Relaxed surfaces of Mn2FeSn3 (Cmmm)

Miller indices refer to the conventional cell with roughly a = 5.3 Å, b = 9.2 Å, c = 4.5 Å. A slab's termination, or an adsorbate's site, needn't be the most stable one. Unless it was free, the lattice is the bulk crystal's, which may come from another functional.

A (001) slab (4 Fe, 8 Mn and 12 Sn atoms), relaxed in RPBE with the first 12 atoms held:
24
Lattice="5.4261 0 0 0.0264 9.4236 0 0 0 21.1252" pbc="T T F"
Sn 1.293 0.773 5.842
Sn 1.333 3.923 5.824
Sn 4.019 5.485 5.842
Sn 4.059 8.635 5.824
Mn 2.716 0.034 8.172
Mn 1.429 2.377 8.172
Sn 4.141 2.367 8.172
Mn 0.016 4.746 8.172
Fe 2.678 4.652 8.172
Sn 1.441 7.079 8.172
Mn 4.156 7.089 8.172
Fe 5.405 9.364 8.172
Sn 1.3 0.783 10.45
Sn 1.343 3.926 10.447
Sn 4.026 5.495 10.45
Sn 4.069 8.637 10.447
Fe 2.671 4.682 12.673
Fe 5.397 9.394 12.673
Mn 1.418 2.34 12.821
Mn 4.144 7.052 12.821
Mn 2.742 0.051 12.865
Mn 0.042 4.762 12.865
Sn 4.118 2.428 13.166
Sn 1.418 7.14 13.166

A (001) slab (4 Fe, 8 Mn and 12 Sn atoms), relaxed in RPBE with the first 12 atoms held:
24
Lattice="5.4261 0 0 0.0264 9.4236 0 0 0 21.1252" pbc="T T F"
Sn 4.117 2.427 5.443
Sn 1.417 7.139 5.443
Mn 2.739 0.05 5.759
Mn 1.416 2.338 5.799
Mn 0.039 4.761 5.759
Mn 4.143 7.05 5.799
Fe 2.671 4.682 5.945
Fe 5.397 9.394 5.945
Sn 1.295 0.783 8.172
Sn 1.346 3.922 8.172
Sn 4.021 5.495 8.172
Sn 4.072 8.634 8.172
Mn 2.713 0.041 10.432
Fe 2.682 4.649 10.442
Mn 0.013 4.753 10.432
Fe 5.409 9.361 10.442
Mn 1.437 2.371 10.455
Sn 4.151 2.37 10.507
Sn 1.451 7.081 10.507
Mn 4.164 7.083 10.455
Sn 1.297 0.77 12.781
Sn 1.332 3.925 12.794
Sn 4.023 5.482 12.781
Sn 4.058 8.637 12.794

A (001) slab with H added as an adsorbate (8 Fe, 1 H, 16 Mn and 24 Sn atoms, net moment 0.3 μB), relaxed in RPBE with the first 24 atoms held:
49
Lattice="-10.8522 0 0 5.3997 -9.4236 0 0 0 21.1252" pbc="T T F"
Sn -4.16 -8.651 5.842
Sn 1.266 -8.651 5.842
Sn -4.12 -5.501 5.824
Sn 1.307 -5.501 5.824
Sn -6.86 -3.939 5.842
Sn -1.433 -3.939 5.842
Sn -6.819 -0.789 5.824
Sn -1.393 -0.789 5.824
Mn -2.737 -9.39 8.172
Mn 2.69 -9.39 8.172
Sn -6.738 -7.056 8.172
Sn -1.312 -7.056 8.172
Mn -4.023 -7.046 8.172
Mn 1.403 -7.046 8.172
Fe -2.774 -4.772 8.172
Fe 2.652 -4.772 8.172
Mn -5.436 -4.678 8.172
Mn -0.01 -4.678 8.172
Sn -9.438 -2.345 8.172
Mn -6.723 -2.335 8.172
Sn -4.012 -2.345 8.172
Mn -1.297 -2.335 8.172
Fe -5.474 -0.06 8.172
Fe -0.048 -0.06 8.172
Sn -1.43 -3.915 10.43
Sn -6.818 -0.798 10.44
Sn -1.383 -0.792 10.447
Sn -4.156 -8.635 10.451
Sn 1.266 -8.641 10.452
Sn -4.091 -5.491 10.469
Sn 1.303 -5.493 10.452
Sn -6.851 -3.94 10.451
Fe 2.638 -4.755 12.678
Fe -2.733 -4.743 12.678
Fe -5.496 -0.049 12.661
Fe -0.069 -0.036 12.673
Mn -2.717 -9.395 12.846
Mn 2.715 -9.38 12.848
Mn -4.039 -7.093 12.817
Mn 1.384 -7.082 12.815
Mn -0.013 -4.678 12.832
Mn -6.746 -2.384 12.811
Mn -1.309 -2.361 12.814
Mn -5.426 -4.675 12.873
Sn -1.337 -7.035 13.113
Sn -9.467 -2.301 13.132
Sn -4.048 -2.292 13.094
Sn -6.768 -7.01 13.169
H -1.497 -4.084 13.686

A (001) slab with N added as an adsorbate (8 Fe, 16 Mn, 1 N and 24 Sn atoms, net moment 2.3 μB), relaxed in RPBE with the first 24 atoms held:
49
Lattice="-10.8522 0 0 5.3997 -9.4236 0 0 0 21.1252" pbc="T T F"
Sn -4.16 -8.651 5.842
Sn 1.266 -8.651 5.842
Sn -4.12 -5.501 5.824
Sn 1.307 -5.501 5.824
Sn -6.86 -3.939 5.842
Sn -1.433 -3.939 5.842
Sn -6.819 -0.789 5.824
Sn -1.393 -0.789 5.824
Mn -2.737 -9.39 8.172
Mn 2.69 -9.39 8.172
Sn -6.738 -7.056 8.172
Sn -1.312 -7.056 8.172
Mn -4.023 -7.046 8.172
Mn 1.403 -7.046 8.172
Fe -2.774 -4.772 8.172
Fe 2.652 -4.772 8.172
Mn -5.436 -4.678 8.172
Mn -0.01 -4.678 8.172
Sn -9.438 -2.345 8.172
Mn -6.723 -2.335 8.172
Sn -4.012 -2.345 8.172
Mn -1.297 -2.335 8.172
Fe -5.474 -0.06 8.172
Fe -0.048 -0.06 8.172
Sn -4.123 -5.516 10.442
Sn 1.323 -5.499 10.437
Sn -1.436 -3.921 10.44
Sn -6.802 -0.784 10.443
Sn -4.15 -8.656 10.464
Sn 1.278 -8.639 10.453
Sn -6.842 -3.921 10.464
Sn -1.391 -0.786 10.451
Fe -2.798 -4.742 12.638
Fe 2.649 -4.724 12.664
Fe -5.491 -0.006 12.693
Fe -0.035 -0.039 12.672
Mn -2.671 -9.411 12.785
Mn -4.043 -7.103 12.832
Mn 1.388 -7.08 12.822
Mn -5.424 -4.674 12.849
Mn 0.021 -4.665 12.813
Mn -1.31 -2.364 12.806
Mn -6.759 -2.338 12.836
Mn 2.702 -9.38 12.863
Sn -1.345 -6.965 13.011
Sn -9.488 -2.308 13.034
Sn -4.009 -2.333 13.021
Sn -6.768 -7.004 13.163
N -6.753 -0.762 13.759

A (001) slab (8 Fe, 16 Mn and 24 Sn atoms), relaxed in RPBE with the first 24 atoms held:
48
Lattice="-10.8522 0 0 5.3997 -9.4236 0 0 0 21.1252" pbc="T T F"
Sn -4.16 -8.651 5.842
Sn 1.266 -8.651 5.842
Sn -4.12 -5.501 5.824
Sn 1.307 -5.501 5.824
Sn -6.86 -3.939 5.842
Sn -1.433 -3.939 5.842
Sn -6.819 -0.789 5.824
Sn -1.393 -0.789 5.824
Mn -2.737 -9.39 8.172
Mn 2.69 -9.39 8.172
Sn -6.738 -7.056 8.172
Sn -1.312 -7.056 8.172
Mn -4.023 -7.046 8.172
Mn 1.403 -7.046 8.172
Fe -2.774 -4.772 8.172
Fe 2.652 -4.772 8.172
Mn -5.436 -4.678 8.172
Mn -0.01 -4.678 8.172
Sn -9.438 -2.345 8.172
Mn -6.723 -2.335 8.172
Sn -4.012 -2.345 8.172
Mn -1.297 -2.335 8.172
Fe -5.474 -0.06 8.172
Fe -0.048 -0.06 8.172
Sn -4.11 -5.498 10.448
Sn 1.316 -5.498 10.447
Sn -6.808 -0.787 10.447
Sn -1.383 -0.787 10.448
Sn -4.152 -8.64 10.451
Sn 1.275 -8.64 10.451
Sn -6.852 -3.928 10.451
Sn -1.426 -3.929 10.451
Fe -2.782 -4.741 12.676
Fe 2.644 -4.74 12.675
Fe -5.482 -0.028 12.675
Fe -0.056 -0.028 12.676
Mn -4.036 -7.084 12.82
Mn 1.39 -7.084 12.819
Mn -6.736 -2.372 12.821
Mn -1.311 -2.372 12.82
Mn -2.71 -9.373 12.868
Mn 2.716 -9.372 12.867
Mn -5.411 -4.66 12.868
Mn 0.016 -4.661 12.868
Sn -6.762 -6.995 13.179
Sn -1.335 -6.996 13.179
Sn -9.462 -2.283 13.178
Sn -4.036 -2.282 13.178
